Relaxed point defects in Sm2Zr2O7 (Fd-3m)

Each is one defect in a periodic cell, named by the atoms that it adds and removes. Nearby atoms may have rearranged, and its site needn't be the most stable one. Unless it was free, the lattice is the bulk crystal's, which may come from another functional.

One O vacancy (O55Sm16Zr16), relaxed in r2SCAN:
87
Lattice="0 10.6193 0 -10.6193 0 0 -10.6193 10.6193 10.6193" pbc="T T T"
Sm -2.624 7.945 -0.001
Zr -7.97 8.118 0.046
Sm -5.185 5.135 0.098
Zr -2.679 2.66 0.152
O -1.266 3.944 0.818
O -4.353 1.367 0.939
O -9.223 4.463 1.223
O -6.947 6.637 1.162
O -6.707 9.567 1.205
O -9.188 1.334 1.324
O -11.524 6.625 1.317
O -3.937 6.605 1.329
O -4.008 9.384 1.29
O -9.305 8.904 1.358
O -1.596 11.946 1.354
O -3.835 3.843 1.467
O -6.589 3.767 1.664
O -11.972 9.279 1.701
Zr -2.778 10.611 2.539
Zr -7.901 5.28 2.618
Sm -13.203 5.388 2.663
Sm -5.263 7.933 2.675
Zr -10.676 7.951 2.683
Sm -10.627 13.14 2.704
Zr -5.097 13.297 2.681
Sm -8.12 10.51 2.812
O -9.304 6.558 3.389
O -3.886 11.963 3.726
O -6.621 12.296 3.794
O -8.796 3.937 3.904
O -11.884 11.297 3.885
O -6.641 6.239 4.031
O -11.931 7.015 4.016
O -9.655 9.201 4.039
O -14.204 9.269 3.953
O -6.621 9.268 4.006
O -11.945 14.525 3.973
O -4.444 14.577 4.071
O -14.589 6.596 4.214
O -9.303 11.913 4.416
Zr -7.92 13.227 5.248
Sm -10.643 5.308 5.256
Zr -10.629 10.542 5.317
Sm -15.875 10.626 5.264
Zr -13.387 7.817 5.401
Sm -7.9 7.986 5.381
Sm -13.337 13.334 5.405
Zr -15.853 5.484 5.462
O -6.666 14.618 6.201
O -11.905 9.213 6.261
O -9.321 6.615 6.553
O -14.555 9.08 6.59
O -11.541 11.939 6.568
O -9.345 14.123 6.561
O -12.213 17.204 6.629
O -9.212 9.691 6.706
O -14.62 11.963 6.75
O -7.079 11.951 6.674
O -14.655 14.883 6.67
O -17.169 9.336 6.828
O -17.033 17.261 6.881
O -12.026 14.598 7.077
Zr -15.775 8.054 7.833
Sm -13.101 10.545 7.784
Sm -16.074 13.369 7.839
Sm -8.113 15.76 7.781
Zr -10.712 13.243 7.939
Zr -13.42 16.068 7.865
Sm -10.566 7.97 7.958
Zr -18.432 10.467 8.086
O -9.264 11.969 8.839
O -14.794 17.255 9.078
O -14.67 9.529 9.209
O -9.77 14.612 9.22
O -12.143 12.308 9.26
O -14.336 14.381 9.334
O -17.331 14.738 9.253
O -11.982 16.865 9.272
O -11.885 19.889 9.275
O -19.68 9.361 9.353
O -17.099 11.676 9.439
O -17.144 19.401 9.358
O -19.728 17.271 9.652
Sm -18.759 13.406 10.49
Sm -10.635 10.62 10.617
Zr -10.604 15.985 10.565
Zr -15.935 20.951 10.57
